Relaxed surfaces of TaCu3Te4 (I-42m)

Miller indices refer to the conventional cell with roughly a = 6.0 Å, c = 12.0 Å. A slab's termination, or an adsorbate's site, needn't be the most stable one. Unless it was free, the lattice is the bulk crystal's, which may come from another functional.

A (105) slab (15 Cu, 5 Ta and 20 Te atoms), relaxed in r2SCAN+rVV10 with the first 15 atoms held:
40
Lattice="5.9902 0 0 -2.9951 16.104 0 0 0 26.5326" pbc="T T F"
Te 1.523 3.498 11.391
Ta 2.995 14.889 11.623
Te -1.473 10.177 11.856
Cu 2.995 5.445 12.174
Te 4.468 0.759 12.474
Cu 0 12.104 12.725
Te 1.473 7.345 12.976
Cu 0 2.659 13.276
Te -1.473 14.031 13.594
Ta 2.995 9.319 13.826
Te 4.518 4.606 14.059
Cu 0 15.978 14.377
Te 1.473 11.292 14.677
Cu 0 6.533 14.928
Te 1.473 1.774 15.178
Te 1.383 5.168 7.59
Te 4.479 2.35 8.509
Te 1.355 9.384 8.885
Cu 2.004 6.997 9.239
Ta -0.138 4.324 9.437
Te -1.581 15.758 9.636
Te 4.382 6.403 10.273
Cu 2.994 1.593 10.451
Te 1.499 12.944 10.724
Cu 0.088 8.245 10.759
Cu 2.345 9.221 11.121
Cu 0 14.902 11.463
Cu 2.926 6.597 15.03
Cu -1.125 11.044 15.096
Cu 2.981 13.124 15.572
Te -1.48 8.502 15.867
Ta 2.992 3.804 16.085
Cu -0.031 3.79 16.175
Te 1.476 15.121 16.265
Ta -1.229 14.955 16.641
Te 1.475 5.745 17.02
Cu -0.053 0.948 17.129
Te -1.309 12.397 17.332
Te 4.423 2.85 18.044
Te 1.555 0.018 18.926

A (110) slab (9 Cu, 3 Ta and 12 Te atoms), relaxed in r2SCAN+rVV10 with the first 12 atoms held:
24
Lattice="7.281 0 0 -2.3527 6.8904 0 0 0 27.6779" pbc="T T F"
Cu 3.641 0 11.721
Te 3.698 2.563 11.686
Cu -1.176 3.445 11.721
Te -1.119 6.008 11.756
Cu 0 0 13.839
Te -0.022 2.576 13.839
Ta 2.464 3.445 13.839
Te 2.483 6.079 13.839
Te -1.119 6.008 15.921
Cu 3.641 0 15.957
Te 3.698 2.563 15.992
Cu -1.176 3.445 15.957
Te -1.496 5.921 7.461
Cu -1.13 4.585 9.518
Te 2.265 6.072 9.516
Ta 7.099 0.017 9.595
Te 0.301 2.569 9.599
Cu 3.53 5.172 11.58
Cu 3.53 5.172 16.097
Ta 7.099 0.017 18.083
Te 0.301 2.569 18.078
Cu -1.13 4.585 18.16
Te 2.265 6.072 18.162
Te -1.496 5.921 20.217

A (312) slab (18 Cu, 6 Ta and 24 Te atoms), relaxed in r2SCAN+rVV10 with the first 20 atoms held:
48
Lattice="7.281 0 0 -2.5756 16.1764 0 0 0 25.7927" pbc="T T F"
Te 6.051 2.596 11.066
Te -0.134 6.61 11.089
Te 1.122 10.647 11.126
Te 2.26 14.649 11.058
Ta 4.817 0.717 12.438
Cu 5.993 4.761 12.438
Cu -0.111 8.805 12.438
Cu 1.065 12.849 12.438
Te 2.33 1.457 12.893
Te 3.586 5.494 12.93
Te 4.724 9.496 12.863
Te -1.342 13.619 12.87
Cu 2.353 3.652 14.242
Cu 3.529 7.696 14.242
Ta 4.705 11.74 14.242
Cu -1.399 15.784 14.242
Te 6.051 0.341 14.734
Te -0.093 4.343 14.667
Te 1.122 8.466 14.674
Te 2.219 12.48 14.697
Te -0.218 8.846 7.525
Te 1.153 12.906 7.614
Ta -0.192 11.06 8.808
Cu -0.793 13.79 8.875
Te -1.751 16.072 8.999
Te 2.404 3.709 9.098
Te 3.538 7.654 9.178
Te 4.627 11.858 9.351
Cu -1.36 8.594 9.814
Cu 1.421 1.801 10.511
Cu 3.512 9.825 10.516
Cu 4.69 14.215 10.49
Ta 2.343 5.846 10.584
Cu 3.579 3.277 11.351
Cu 1.306 14.896 14.246
Cu 0.26 10.896 14.988
Cu 5.741 9.193 15.273
Cu -0.652 13.425 15.348
Ta 1.437 1.767 15.972
Cu 5.987 2.5 16.124
Ta -0.216 6.654 16.093
Te 3.556 3.306 16.535
Te 0.039 15.579 16.527
Te 4.579 7.3 16.577
Te -1.596 11.442 16.699
Cu 0.377 4.173 17.253
Te 0.08 1.907 18.267
Te 0.892 6.334 18.38
